Relaxed point defects in Li4C3 (C2/m)

Each is one defect in a periodic cell, named by the atoms that it adds and removes. Nearby atoms may have rearranged, and its site needn't be the most stable one. Unless it was free, the lattice is the bulk crystal's, which may come from another functional.

One C vacancy (C35Li48), loosely relaxed in r2SCAN:
83
Lattice="6.2051 -5.7013 -5.4791 -6.2051 -5.7013 5.4791 -6.9261 -5.7013 -5.4853" pbc="T T T"
Li 0.124 -9.216 -8.757
Li -4.438 -13.384 -7.584
Li -4.427 -9.438 -7.59
Li -1.114 -11.395 -7.424
C -3.293 -11.4 -6.715
C 0.112 -9.481 -6.742
C -3.252 -7.59 -6.728
C 3.405 -7.611 -6.695
Li -5.534 -11.404 -6.491
Li -2.295 -9.492 -6.367
Li -5.545 -7.578 -6.261
Li 1.037 -7.613 -6.347
Li -5.567 -15.236 -6.223
C -6.911 -13.308 -5.473
C -6.909 -9.498 -5.477
C -0.371 -9.51 -5.499
C -3.654 -7.608 -5.455
C -3.686 -11.402 -5.439
C 2.94 -7.588 -5.442
Li -4.944 -13.255 -4.734
Li -4.944 -9.55 -4.734
Li 1.551 -5.7 -4.706
Li -1.821 -11.402 -4.56
Li 1.531 -9.481 -4.596
Li -1.744 -7.625 -4.577
Li -5.207 -5.714 -4.265
C -7.348 -13.323 -4.211
C -4.055 -11.404 -4.161
C -7.344 -9.48 -4.214
C -0.835 -9.508 -4.25
C -4.079 -7.629 -4.192
C 2.444 -7.579 -4.203
C -0.851 -5.697 -4.239
Li -6.123 -11.404 -3.368
Li 0.403 -7.546 -3.371
Li -2.903 -5.702 -3.399
Li 0.404 -3.852 -3.372
Li -2.919 -13.289 -3.335
Li -2.918 -9.509 -3.337
Li -6.077 -7.893 -3.275
Li 3.477 -5.712 -3.282
Li -10.581 -11.391 -2.212
Li -0.786 -9.464 -2.187
Li -7.357 -13.217 -2.072
Li -4.023 -11.398 -2.075
Li -7.359 -9.593 -2.075
Li -3.985 -7.58 -2.082
Li -0.793 -5.695 -2.122
Li -3.988 -3.824 -2.089
C -9.453 -9.509 -1.254
C -6.096 -7.619 -1.26
C 0.441 -7.619 -1.25
C -2.808 -5.699 -1.301
C 0.442 -3.788 -1.255
C -6.101 -11.402 -1.248
C -2.805 -9.485 -1.22
Li -1.864 -11.396 -0.986
Li -5.176 -9.488 -0.863
Li -8.494 -7.606 -0.905
Li -5.156 -5.7 -0.889
Li -1.889 -7.595 -0.837
Li -1.893 -3.804 -0.832
Li -8.6 -11.402 -0.699
C -12.669 -11.425 -0.338
C -6.588 -11.4 -0.009
C -9.864 -9.497 0.015
C -3.27 -9.512 0.031
C -6.578 -7.589 -0.016
C -3.255 -5.699 -0.049
Li -1.236 -1.795 0.724
Li -1.278 -9.59 0.761
Li -7.953 -9.473 0.898
Li -4.675 -7.617 0.886
Li -1.371 -5.7 0.903
C -7.039 -7.59 1.234
C -3.722 -5.698 1.197
C -10.3 -9.483 1.275
C -3.757 -9.523 1.274
Li -5.91 -5.696 1.88
Li -2.513 -7.687 2.092
Li -2.502 -3.694 2.083
Li -6.993 -7.636 3.296
C -5.98 -5.694 3.899

One C vacancy (C35Li48, charge -2), loosely relaxed in r2SCAN:
83
Lattice="6.2051 -5.7013 -5.4791 -6.2051 -5.7013 5.4791 -6.9261 -5.7013 -5.4853" pbc="T T T"
Li 0.149 -9.286 -8.789
Li -0.983 -11.496 -7.977
Li -4.391 -13.276 -7.654
Li -4.505 -9.274 -7.545
C -3.252 -11.379 -6.801
C -3.076 -7.623 -6.78
C 3.352 -7.644 -6.763
C 0.087 -9.457 -6.71
Li -2.151 -9.572 -6.608
Li -5.508 -15.203 -6.455
Li -5.522 -11.351 -6.523
Li 1.036 -7.609 -6.342
Li -5.867 -7.439 -5.967
C -3.643 -7.598 -5.565
C -3.625 -11.393 -5.52
C 2.934 -7.615 -5.501
C -0.362 -5.7 -5.482
C -6.935 -9.479 -5.414
C -0.352 -9.504 -5.446
C -7.135 -5.929 -4.865
Li -4.882 -9.532 -4.821
Li -4.991 -13.25 -4.736
Li -1.766 -7.682 -4.676
Li 1.552 -5.705 -4.69
Li -5.06 -5.643 -4.666
Li -1.697 -11.4 -4.586
Li 1.527 -9.549 -4.549
C -7.349 -13.385 -4.294
C -4.08 -7.64 -4.299
C -0.878 -5.747 -4.253
C -4.022 -11.405 -4.236
C -7.392 -9.555 -4.158
C -0.749 -9.535 -4.17
C 2.464 -7.627 -4.244
Li -2.929 -13.269 -3.39
Li -6.077 -11.282 -3.359
Li -6.077 -7.774 -3.431
Li 0.416 -7.572 -3.412
Li -2.956 -5.705 -3.398
Li 3.497 -5.517 -3.389
Li -2.885 -9.543 -3.321
Li 0.374 -3.898 -3.346
Li -4.043 -7.559 -2.163
Li -7.303 -13.205 -2.137
Li -10.425 -11.587 -2.096
Li -3.973 -11.398 -2.087
Li -7.343 -9.532 -2.073
Li -0.853 -9.327 -2.055
Li -0.853 -5.825 -2.127
Li -3.999 -3.833 -2.095
C -6.178 -7.568 -1.313
C 0.465 -7.549 -1.326
C -6.05 -11.355 -1.233
C -9.392 -9.476 -1.241
C -2.848 -9.464 -1.184
C -2.907 -5.697 -1.249
C 0.422 -3.718 -1.19
Li -8.454 -7.554 -0.937
Li -5.232 -5.703 -0.899
Li -1.868 -11.46 -0.818
Li -8.482 -11.399 -0.793
Li -5.161 -9.421 -0.807
Li -1.935 -3.854 -0.751
Li -2.048 -7.571 -0.661
C 0.209 -11.172 -0.624
C 0.008 -7.624 -0.071
C -9.862 -9.489 0.016
C -6.575 -7.598 -0.037
C -3.304 -5.709 0.034
C -3.284 -9.506 0.082
Li -1.059 -9.664 0.481
Li -7.964 -9.493 0.856
Li -1.407 -5.752 1.039
Li -1.419 -1.9 0.97
Li -4.777 -7.531 1.123
C -7.015 -7.645 1.227
C -10.281 -9.46 1.278
C -3.854 -9.48 1.296
C -3.677 -5.723 1.316
Li -2.423 -7.83 2.061
Li -2.536 -3.827 2.169
Li -5.946 -5.607 2.492
Li -7.076 -7.813 3.307

One C vacancy (C35Li48, charge -1, atomic moments summing to 0.4 μB), loosely relaxed in r2SCAN:
83
Lattice="6.2051 -5.7013 -5.4791 -6.2051 -5.7013 5.4791 -6.9261 -5.7013 -5.4853" pbc="T T T"
Li 0.134 -9.309 -8.786
Li -4.389 -13.274 -7.641
Li -1.07 -11.427 -7.623
Li -4.523 -9.244 -7.543
C -3.133 -7.6 -6.776
C 3.328 -7.644 -6.782
C -3.178 -11.402 -6.746
C 0.089 -9.49 -6.715
Li -5.508 -15.177 -6.469
Li -2.214 -9.51 -6.5
Li -5.528 -11.344 -6.44
Li 1.017 -7.61 -6.359
Li -5.864 -7.44 -6.01
C -3.636 -11.398 -5.493
C -0.361 -9.52 -5.454
C -3.653 -7.59 -5.543
C 2.927 -7.61 -5.514
C -0.361 -5.701 -5.482
C -6.948 -9.473 -5.423
C -7.135 -6.015 -4.922
Li -4.998 -13.271 -4.717
Li -4.947 -9.503 -4.73
Li 1.557 -5.701 -4.701
Li -5.02 -5.626 -4.651
Li -1.737 -11.4 -4.644
Li 1.541 -9.486 -4.584
Li -1.768 -7.654 -4.627
C -7.339 -13.38 -4.283
C -4.081 -7.609 -4.275
C -4.083 -11.394 -4.236
C -7.403 -9.555 -4.168
C -0.787 -9.536 -4.188
C 2.495 -7.589 -4.247
C -0.85 -5.73 -4.241
Li -2.934 -13.283 -3.398
Li -6.13 -11.334 -3.375
Li -6.137 -7.683 -3.435
Li 0.412 -7.557 -3.395
Li -2.909 -5.697 -3.378
Li -2.88 -9.533 -3.329
Li 3.497 -5.539 -3.328
Li 0.395 -3.89 -3.348
Li -10.426 -11.564 -2.156
Li -4.048 -7.57 -2.157
Li -7.322 -13.213 -2.137
Li -4.018 -11.406 -2.106
Li -7.341 -9.545 -2.09
Li -0.79 -9.421 -2.05
Li -0.798 -5.768 -2.109
Li -3.993 -3.819 -2.086
C -6.141 -7.567 -1.298
C 0.475 -7.547 -1.317
C -6.078 -11.373 -1.243
C -9.423 -9.514 -1.238
C -2.848 -9.493 -1.21
C -2.845 -5.708 -1.249
C 0.412 -3.722 -1.201
Li -5.161 -9.449 -0.859
Li -8.47 -7.617 -0.899
Li -1.907 -11.477 -0.833
Li -8.484 -11.402 -0.785
Li -1.981 -7.6 -0.756
Li -5.191 -5.703 -0.841
Li -1.931 -3.832 -0.766
C 0.206 -11.086 -0.556
C 0.02 -7.63 -0.062
C -9.855 -9.493 0.03
C -6.567 -7.584 -0.031
C -3.292 -5.705 0.009
C -3.275 -9.513 0.058
Li -1.067 -9.661 0.527
Li -7.945 -9.493 0.875
Li -4.713 -7.593 1.014
Li -1.399 -5.759 0.955
Li -1.421 -1.926 0.986
C -7.016 -7.613 1.23
C -10.256 -9.459 1.298
C -3.794 -9.503 1.292
C -3.75 -5.701 1.261
Li -2.405 -7.858 2.058
Li -5.858 -5.677 2.137
Li -2.539 -3.83 2.156
Li -7.062 -7.796 3.301

One C vacancy (C35Li48, charge +1, atomic moments summing to 0.3 μB), loosely relaxed in r2SCAN:
83
Lattice="6.2051 -5.7013 -5.4791 -6.2051 -5.7013 5.4791 -6.9261 -5.7013 -5.4853" pbc="T T T"
C -0.955 -11.402 -9.585
Li 0.066 -9.38 -8.798
Li -4.416 -13.38 -7.575
Li -4.416 -9.424 -7.575
Li -1.048 -11.402 -7.483
C -3.218 -7.571 -6.769
C 3.367 -7.624 -6.773
C -3.201 -11.402 -6.731
C 0.09 -9.514 -6.728
Li -5.553 -11.402 -6.393
Li -2.248 -9.48 -6.399
Li 1.015 -7.626 -6.405
Li -5.626 -15.301 -6.25
Li -5.626 -7.503 -6.249
C -3.655 -11.402 -5.479
C -0.348 -9.521 -5.469
C -3.652 -7.595 -5.507
C 2.937 -7.599 -5.509
C 5.939 -5.701 -5.374
Li 1.642 -5.701 -4.804
Li -5.001 -13.291 -4.702
Li -5.002 -9.513 -4.702
Li -1.756 -11.402 -4.65
Li 1.582 -9.479 -4.618
Li -1.734 -7.632 -4.6
Li -4.999 -5.701 -4.457
C -7.371 -13.324 -4.235
C -4.099 -11.402 -4.224
C -7.371 -9.481 -4.235
C -0.795 -9.508 -4.211
C -4.086 -7.621 -4.246
C 2.543 -7.573 -4.237
C -0.815 -5.701 -4.25
Li -2.944 -13.276 -3.409
Li -6.136 -11.402 -3.404
Li -2.944 -9.528 -3.41
Li 0.45 -7.508 -3.411
Li -2.857 -5.701 -3.394
Li 0.45 -3.893 -3.411
Li -6.139 -7.723 -3.318
Li 3.581 -5.701 -3.305
Li -10.33 -11.402 -2.24
Li -0.859 -9.186 -2.199
Li -7.353 -13.193 -2.11
Li -4.072 -11.402 -2.128
Li -7.354 -9.611 -2.11
Li -3.994 -7.588 -2.14
Li -0.788 -5.7 -2.118
Li -3.994 -3.813 -2.14
C -6.091 -11.402 -1.271
C -9.423 -9.532 -1.29
C -2.838 -9.479 -1.294
C 0.431 -7.634 -1.27
C -2.861 -5.701 -1.323
C 0.431 -3.768 -1.27
Li -1.839 -11.402 -1.235
C -6.115 -7.59 -1.248
Li -5.191 -9.477 -0.926
Li -8.453 -7.623 -0.92
Li -5.137 -5.701 -0.916
Li -8.532 -11.402 -0.682
Li -1.98 -7.547 -0.748
Li -1.98 -3.855 -0.747
C -3.254 -5.701 -0.054
C -6.551 -11.402 -0.02
C -9.858 -9.509 -0.028
C -3.268 -9.504 -0.03
C -6.553 -7.582 0.011
C -0.012 -7.619 -0.009
C -0.011 -3.782 -0.009
Li -1.338 -9.54 0.69
Li -1.338 -1.861 0.69
Li -7.939 -9.47 0.879
Li -4.622 -7.623 0.861
Li -1.401 -5.701 0.98
C -10.291 -9.483 1.233
C -3.662 -9.53 1.242
C -3.664 -5.701 1.214
C -7.001 -7.595 1.269
Li -5.793 -5.701 1.889
Li -2.496 -7.717 2.086
Li -2.496 -3.685 2.086
Li -7.064 -7.917 3.28

One C vacancy (C35Li48, charge +2), relaxed in r2SCAN:
83
Lattice="6.2051 -5.7013 -5.4791 -6.2051 -5.7013 5.4791 -6.9261 -5.7013 -5.4853" pbc="T T T"
C -0.765 -11.403 -10.819
Li 0.165 -9.216 -8.799
Li -4.411 -13.432 -7.591
Li -4.412 -9.37 -7.591
Li -1.104 -11.401 -7.377
C 0.039 -9.524 -6.777
C -3.279 -7.556 -6.757
C 3.336 -7.625 -6.776
C -3.211 -11.402 -6.745
Li -5.516 -11.402 -6.448
Li -2.297 -9.47 -6.357
Li 1.008 -7.642 -6.426
Li -5.603 -15.175 -6.19
Li -5.605 -7.628 -6.188
C -3.631 -11.402 -5.479
C -0.363 -9.52 -5.503
C -3.658 -7.596 -5.482
C 2.941 -7.59 -5.505
Li 1.632 -5.7 -4.905
Li -4.956 -13.24 -4.737
Li -4.957 -9.564 -4.735
Li -1.73 -11.402 -4.595
Li 1.549 -9.475 -4.58
Li -1.726 -7.621 -4.57
Li -4.891 -5.7 -4.574
C -7.346 -13.338 -4.242
C -4.048 -11.402 -4.217
C -7.346 -9.466 -4.242
C -0.765 -9.507 -4.232
C -4.077 -7.632 -4.215
C 2.575 -7.551 -4.221
C -0.823 -5.7 -4.233
Li -2.94 -13.286 -3.392
Li -6.14 -11.403 -3.392
Li -2.939 -9.517 -3.393
Li 0.448 -7.464 -3.411
Li 0.447 -3.936 -3.412
Li -6.04 -7.885 -3.32
Li -2.837 -5.7 -3.345
Li 3.281 -5.7 -3.24
Li -10.45 -11.402 -2.178
Li -0.815 -9.271 -2.18
Li -7.368 -13.218 -2.105
Li -4.085 -11.401 -2.149
Li -7.368 -9.586 -2.106
Li -3.978 -7.559 -2.102
Li -0.782 -5.7 -2.085
Li -3.978 -3.842 -2.102
C -6.109 -11.401 -1.259
C -9.484 -9.545 -1.278
C -2.869 -9.477 -1.298
C -6.166 -7.578 -1.297
C 0.441 -7.602 -1.282
C -2.854 -5.7 -1.259
C 0.441 -3.799 -1.283
Li -1.989 -11.402 -1.027
Li -5.197 -9.459 -0.946
Li -8.501 -7.632 -0.878
Li -1.956 -7.573 -0.765
Li -5.174 -5.7 -0.834
Li -1.956 -3.828 -0.764
Li -8.514 -11.401 -0.728
C -6.567 -11.401 -0.004
C -9.863 -9.506 -0.002
C -3.264 -9.511 -0.026
C -6.569 -7.582 -0.023
C 0.011 -7.612 -0.021
C -3.277 -5.7 0.004
C 0.011 -3.789 -0.022
Li -1.345 -9.545 0.775
Li -1.345 -1.856 0.776
Li -7.931 -9.481 0.909
Li -4.655 -7.627 0.9
Li -1.366 -5.7 0.9
C -6.97 -7.595 1.248
C -3.63 -9.551 1.258
C -10.281 -9.471 1.265
C -3.709 -5.7 1.266
Li -2.507 -7.649 2.076
Li -5.805 -5.7 2.098
Li -2.508 -3.752 2.076
Li -7.02 -7.832 3.3
C -5.897 -5.699 4.407

One Li vacancy (C72Li95, charge -1), relaxed in r2SCAN:
167
Lattice="5.8446 -3.8009 -10.9613 3.6433 -11.4026 5.4838 -3.6433 -11.4026 -5.4838" pbc="T T T"
C 2.205 -15.205 -16.428
Li 3.098 -16.822 -14.396
Li 3.098 -13.582 -14.398
Li 1.744 -15.202 -13.065
C 3.021 -17.087 -12.238
C 3.02 -13.32 -12.245
C 3.002 -9.505 -12.221
Li 3.957 -15.202 -11.886
Li 3.924 -19.002 -11.82
Li 0.623 -13.304 -11.784
Li 3.924 -11.405 -11.823
Li 3.936 -7.595 -11.808
C 5.841 -19.009 -10.958
C 2.569 -17.087 -10.984
C 5.836 -15.202 -10.971
C 2.568 -13.313 -10.991
C 2.555 -9.507 -10.964
C 5.84 -7.604 -10.962
Li 4.46 -20.894 -10.096
Li 4.471 -17.09 -10.101
Li 1.181 -15.194 -10.087
Li 4.47 -13.31 -10.104
Li 1.175 -11.399 -10.102
Li 4.458 -9.512 -10.096
Li 4.479 -5.709 -10.046
C 5.378 -22.778 -9.719
C 5.394 -18.995 -9.701
C 2.117 -17.094 -9.724
C 5.415 -15.2 -9.703
C 2.116 -13.298 -9.732
C 5.398 -11.407 -9.705
C 2.113 -9.51 -9.706
C 5.378 -7.628 -9.713
C 5.352 -3.801 -9.702
Li 3.313 -22.79 -8.855
Li 3.323 -15.196 -8.855
Li 3.313 -11.409 -8.859
Li 6.579 -20.899 -8.84
Li 3.315 -18.994 -8.848
Li 6.607 -17.1 -8.835
Li 0.026 -13.281 -8.838
Li 6.607 -13.305 -8.838
Li 6.578 -9.508 -8.84
Li 3.313 -7.622 -8.848
Li 5.471 -22.902 -7.638
Li 2.162 -20.904 -7.591
Li 5.449 -18.995 -7.587
Li 2.163 -17.092 -7.598
Li 5.457 -15.205 -7.584
Li 2.15 -13.296 -7.598
Li -1.136 -11.403 -7.553
Li 5.444 -11.416 -7.593
Li 2.146 -9.515 -7.585
Li 5.47 -7.504 -7.631
Li 2.162 -5.714 -7.586
C 3.375 -11.399 -6.765
C 3.35 -22.814 -6.746
C 3.361 -19.012 -6.739
C 0.085 -17.101 -6.726
C 6.629 -17.111 -6.728
C 3.359 -15.208 -6.743
C 0.075 -13.297 -6.749
C 6.632 -13.304 -6.734
C 0.073 -9.51 -6.748
C 6.648 -9.501 -6.735
C 3.361 -7.593 -6.739
C 3.344 -3.802 -6.729
Li 4.309 -20.926 -6.382
Li 4.305 -9.486 -6.383
Li 1.011 -19.005 -6.347
Li 4.295 -17.107 -6.337
Li 0.997 -15.181 -6.322
Li 7.595 -15.206 -6.307
Li 4.288 -13.303 -6.342
Li 0.988 -11.404 -6.31
Li 7.578 -11.413 -6.327
Li 0.995 -7.623 -6.319
Li 4.269 -5.697 -6.295
Li -2.267 -13.199 -6.185
C 2.905 -22.81 -5.487
C 2.918 -19.015 -5.48
C -0.363 -17.111 -5.47
C 6.2 -17.112 -5.466
C 2.923 -15.212 -5.481
C -0.326 -13.353 -5.473
C 6.202 -13.302 -5.473
C 2.932 -11.398 -5.507
C -0.326 -9.451 -5.473
C 6.202 -9.496 -5.48
C 2.925 -7.589 -5.479
C 2.909 -3.795 -5.467
Li 1.54 -20.915 -4.611
Li 4.823 -19.017 -4.607
Li 1.551 -17.114 -4.619
Li -1.767 -15.21 -4.555
Li 4.825 -15.21 -4.608
Li 8.123 -13.298 -4.566
Li 4.83 -11.397 -4.626
Li 4.827 -7.596 -4.61
Li 1.542 -5.689 -4.606
Li 1.531 -13.296 -4.53
Li 1.531 -9.504 -4.532
C 2.472 -22.806 -4.226
C 2.475 -19.016 -4.223
C -0.809 -17.121 -4.214
C 5.753 -17.115 -4.208
C 2.495 -15.217 -4.219
C -0.724 -13.409 -4.209
C 5.758 -13.3 -4.214
C 2.497 -11.398 -4.249
C 5.762 -9.491 -4.22
C -0.723 -9.391 -4.209
C 2.498 -7.582 -4.215
C 2.473 -3.789 -4.208
Li 0.061 -11.4 -3.534
Li 3.67 -20.927 -3.354
Li 0.392 -19.018 -3.363
Li 3.672 -17.126 -3.352
Li 0.396 -15.231 -3.383
Li 6.944 -15.205 -3.376
Li 3.69 -13.293 -3.37
Li 3.686 -9.506 -3.371
Li 0.396 -7.573 -3.381
Li 3.667 -5.681 -3.352
Li 0.388 -3.787 -3.353
Li 2.41 -11.401 -2.184
Li 2.509 -19.084 -2.087
Li -0.761 -17.12 -2.108
Li 2.527 -15.211 -2.11
Li -0.714 -13.367 -2.117
Li 5.809 -13.3 -2.11
Li -0.715 -9.438 -2.118
Li 2.529 -7.596 -2.109
Li -0.763 -5.688 -2.106
Li 2.51 -3.724 -2.08
C 0.448 -19.034 -1.26
C 0.447 -15.222 -1.251
C 3.708 -13.314 -1.261
C 0.406 -11.403 -1.279
C 3.711 -9.496 -1.263
C 0.449 -7.585 -1.255
C 0.449 -3.775 -1.253
C 3.722 -17.111 -1.241
Li 1.378 -17.131 -0.866
Li 4.649 -15.205 -0.863
Li 1.371 -13.3 -0.86
Li 4.617 -11.406 -0.888
Li 1.37 -9.505 -0.859
Li 1.379 -5.676 -0.864
Li 1.377 -21.01 -0.703
C -0.004 -19.003 -0.008
C 3.277 -17.096 0.015
C 3.274 -13.308 0
C 3.276 -9.499 -0.002
C -0.001 -7.596 -0.001
Li 1.876 -18.995 0.926
Li 1.901 -15.199 0.874
Li 5.176 -13.294 0.884
Li 1.904 -11.403 0.874
Li 1.903 -7.605 0.872
C 2.832 -17.082 1.272
C 2.835 -13.3 1.259
C 2.836 -9.504 1.256
Li 4.031 -11.402 2.137
Li 2.916 -13.28 3.398
Li 2.917 -9.527 3.396
C 4.004 -11.405 4.216

One Li vacancy (C72Li95, atomic moments summing to 0.6 μB), relaxed in r2SCAN:
167
Lattice="5.8446 -3.8009 -10.9613 3.6433 -11.4026 5.4838 -3.6433 -11.4026 -5.4838" pbc="T T T"
Li 3.078 -16.847 -14.381
Li 3.086 -13.571 -14.387
Li 1.748 -15.202 -13.062
C 3.019 -17.09 -12.239
C 3.019 -13.32 -12.245
C 2.999 -9.5 -12.218
Li 3.953 -15.203 -11.887
Li 3.913 -19.008 -11.812
Li 0.627 -13.306 -11.788
Li 3.917 -11.401 -11.816
Li 3.929 -7.591 -11.81
C 5.839 -19.011 -10.959
C 2.57 -17.091 -10.984
C 5.834 -15.203 -10.972
C 2.569 -13.312 -10.991
C 5.84 -11.396 -10.959
C 2.555 -9.502 -10.961
C 5.839 -7.597 -10.965
Li 4.457 -20.901 -10.096
Li 4.469 -17.092 -10.1
Li 1.187 -15.197 -10.094
Li 4.468 -13.31 -10.101
Li 1.183 -11.397 -10.106
Li 4.457 -9.506 -10.095
Li 4.467 -5.707 -10.052
C 5.394 -22.789 -9.713
C 5.399 -19.002 -9.7
C 2.121 -17.097 -9.724
C 5.418 -15.201 -9.704
C 2.118 -13.298 -9.731
C 5.398 -11.404 -9.701
C 2.114 -9.506 -9.703
C 5.391 -7.619 -9.71
C 5.366 -3.801 -9.708
Li 3.321 -15.198 -8.861
Li 0.024 -13.281 -8.856
Li 3.313 -11.404 -8.858
Li 3.311 -22.791 -8.85
Li 6.579 -20.895 -8.831
Li 3.314 -18.999 -8.847
Li 6.608 -17.099 -8.835
Li 6.606 -13.304 -8.838
Li 6.572 -9.516 -8.832
Li 3.313 -7.619 -8.848
Li 5.471 -22.899 -7.63
Li 2.163 -20.903 -7.588
Li 5.447 -18.99 -7.584
Li 2.163 -17.09 -7.603
Li 5.457 -15.202 -7.585
Li 2.162 -13.291 -7.612
Li -1.168 -11.394 -7.576
Li 5.441 -11.418 -7.589
Li 2.158 -9.511 -7.594
Li 5.469 -7.512 -7.627
Li 2.168 -5.715 -7.588
C 0.062 -13.283 -6.751
C 3.361 -11.4 -6.756
C 3.352 -22.811 -6.744
C 3.355 -19.007 -6.737
C 0.078 -17.088 -6.727
C 6.624 -17.107 -6.73
C 3.344 -15.199 -6.742
C 6.626 -13.306 -6.736
C 0.058 -9.519 -6.75
C 6.643 -9.507 -6.734
C 3.353 -7.602 -6.737
C 3.346 -3.805 -6.73
Li 4.311 -20.923 -6.38
Li 4.308 -9.489 -6.377
Li 1.014 -19.004 -6.345
Li 4.293 -17.104 -6.334
Li 1.006 -15.184 -6.313
Li 7.594 -15.205 -6.315
Li 4.29 -13.301 -6.336
Li 1.02 -11.402 -6.315
Li 7.57 -11.418 -6.332
Li 1.009 -7.622 -6.309
Li 4.272 -5.7 -6.3
Li -2.279 -13.206 -6.193
C 2.909 -22.808 -5.485
C 2.919 -19.014 -5.477
C -0.363 -17.098 -5.47
C 6.198 -17.107 -5.468
C 2.92 -15.207 -5.477
C -0.323 -13.344 -5.476
C 6.2 -13.305 -5.474
C -3.636 -11.402 -5.475
C 2.933 -11.398 -5.492
C -0.326 -9.46 -5.473
C 6.201 -9.502 -5.477
C 2.925 -7.594 -5.474
C 2.912 -3.796 -5.468
Li 1.537 -20.915 -4.613
Li 4.829 -19.012 -4.611
Li 1.556 -17.118 -4.619
Li 4.83 -15.208 -4.606
Li 8.108 -13.299 -4.568
Li 4.837 -11.398 -4.62
Li 4.832 -7.6 -4.609
Li 1.549 -5.686 -4.609
Li -1.792 -15.208 -4.536
Li 1.544 -13.294 -4.514
Li 1.541 -9.503 -4.512
C 2.476 -22.805 -4.223
C 2.478 -19.017 -4.219
C -0.803 -17.109 -4.211
C 5.756 -17.111 -4.207
C 2.493 -15.217 -4.214
C -0.713 -13.402 -4.21
C 5.763 -13.301 -4.212
C 2.496 -11.398 -4.235
C 5.766 -9.495 -4.215
C -0.715 -9.403 -4.208
C 2.496 -7.583 -4.211
C 2.476 -3.787 -4.208
Li 0.139 -11.402 -3.483
Li 3.67 -20.926 -3.369
Li 0.389 -19.027 -3.365
Li 3.678 -17.13 -3.352
Li 0.41 -15.255 -3.369
Li 6.944 -15.207 -3.373
Li 3.703 -13.294 -3.363
Li 3.696 -9.503 -3.366
Li 0.41 -7.555 -3.366
Li 3.669 -5.68 -3.357
Li 0.387 -3.782 -3.357
Li 2.437 -11.401 -2.162
Li 2.495 -19.071 -2.098
Li -0.772 -17.118 -2.103
Li 2.53 -15.205 -2.106
Li -0.719 -13.369 -2.104
Li 5.815 -13.302 -2.108
Li -0.718 -9.435 -2.104
Li 2.528 -7.599 -2.104
Li -0.77 -5.687 -2.099
Li 2.493 -3.732 -2.093
C 0.439 -19.037 -1.262
C 0.44 -15.222 -1.255
C 3.709 -13.315 -1.261
C 0.404 -11.404 -1.281
C 3.712 -9.495 -1.261
C 0.443 -7.586 -1.254
C 0.444 -3.771 -1.257
C 3.714 -17.122 -1.242
Li 1.376 -17.133 -0.864
Li 4.656 -15.206 -0.864
Li 1.374 -13.3 -0.858
Li 4.626 -11.406 -0.886
Li 1.37 -9.505 -0.854
Li 1.372 -5.676 -0.861
Li 1.37 -21.006 -0.708
C -0.005 -19.01 -0.008
C 3.276 -17.109 0.018
C 3.275 -13.309 0
C 3.276 -9.497 -0.001
Li 1.856 -18.998 0.945
Li 1.901 -15.201 0.873
Li 5.175 -13.294 0.879
Li 1.9 -11.403 0.877
Li 1.897 -7.603 0.874
C 2.835 -17.097 1.275
C 2.835 -13.302 1.259
C 2.837 -9.502 1.258
Li 4.019 -11.404 2.126
Li 2.905 -13.282 3.392
Li 2.904 -9.526 3.389
C 4.006 -11.403 4.207

One interstitial C atom (C37Li48, charge +2), loosely relaxed in r2SCAN:
85
Lattice="6.2051 -5.7013 -5.4791 -6.2051 -5.7013 5.4791 -6.9261 -5.7013 -5.4853" pbc="T T T"
C -1.042 -11.357 -10.072
Li 0.106 -9.235 -8.717
Li -1.117 -11.608 -7.767
Li -4.402 -9.532 -7.558
Li -4.395 -13.11 -7.531
C -3.158 -11.412 -6.815
C -3.23 -7.619 -6.726
C 3.355 -7.603 -6.725
Li -5.503 -15.068 -6.624
Li -2.191 -9.554 -6.581
C -0.032 -9.441 -6.513
Li -5.514 -7.453 -6.383
Li -5.655 -11.3 -6.251
Li 1.002 -7.626 -6.132
C -3.606 -11.392 -5.562
C -3.64 -7.611 -5.459
C 2.953 -7.588 -5.453
C -0.369 -5.78 -5.535
C -6.958 -13.214 -5.411
C -6.91 -9.402 -5.422
C -0.143 -9.595 -5.224
Li -4.87 -9.463 -4.893
Li -4.981 -13.287 -4.748
Li -1.702 -7.724 -4.702
Li 1.5 -5.697 -4.608
Li -1.81 -11.486 -4.463
Li -5.085 -5.638 -4.398
C -4.05 -11.38 -4.294
C -0.803 -5.839 -4.271
C -7.379 -9.461 -4.177
C -4.046 -7.608 -4.192
C 2.528 -7.58 -4.19
C -7.383 -13.263 -4.149
C -0.441 -9.938 -3.911
Li -6.132 -11.337 -3.454
Li 3.628 -5.729 -3.459
Li -2.92 -13.431 -3.407
Li -2.867 -5.732 -3.427
Li -6.047 -7.9 -3.346
Li 0.542 -7.628 -3.28
Li 0.414 -3.757 -3.335
Li -3.154 -9.561 -3.248
Li -9.23 -9.013 -3.233
C 0.417 -10.129 -2.772
Li -4.126 -11.671 -2.187
Li -0.811 -5.791 -2.154
Li -7.381 -13.07 -2.088
Li -3.967 -7.477 -2.105
Li -3.918 -3.801 -2.078
Li -7.334 -9.618 -2.007
Li -1.022 -8.984 -1.887
C 0.047 -11.053 -1.733
C -2.892 -5.598 -1.372
C -6.101 -11.43 -1.298
C -6.092 -7.616 -1.28
C -9.449 -9.494 -1.217
C -2.93 -9.33 -1.2
C 0.416 -7.452 -1.181
C 0.457 -3.633 -1.196
Li -5.113 -9.562 -1.08
Li -2.05 -11.306 -0.918
Li -8.489 -7.616 -0.767
Li -5.217 -5.7 -0.784
Li -1.877 -3.832 -0.806
Li -8.641 -11.42 -0.669
Li -2.057 -7.406 -0.512
C 0.009 -11.143 -0.368
C -3.26 -5.747 -0.111
C -9.895 -9.497 0.049
C -6.556 -7.67 -0.03
C -3.284 -9.514 0.074
Li -4.499 -7.83 0.51
Li -1.22 -1.854 0.574
Li -7.932 -9.595 0.842
Li -1.313 -9.456 0.855
C -3.655 -5.992 1.136
C -7.058 -7.728 1.205
Li -1.482 -5.634 1.162
Li -4.385 -3.948 1.22
C -3.648 -9.617 1.341
C -10.288 -9.488 1.32
Li -5.662 -6.271 1.809
Li -2.607 -7.692 2.151
Li -3.569 -5.488 3.145
Li -7.095 -7.653 3.314
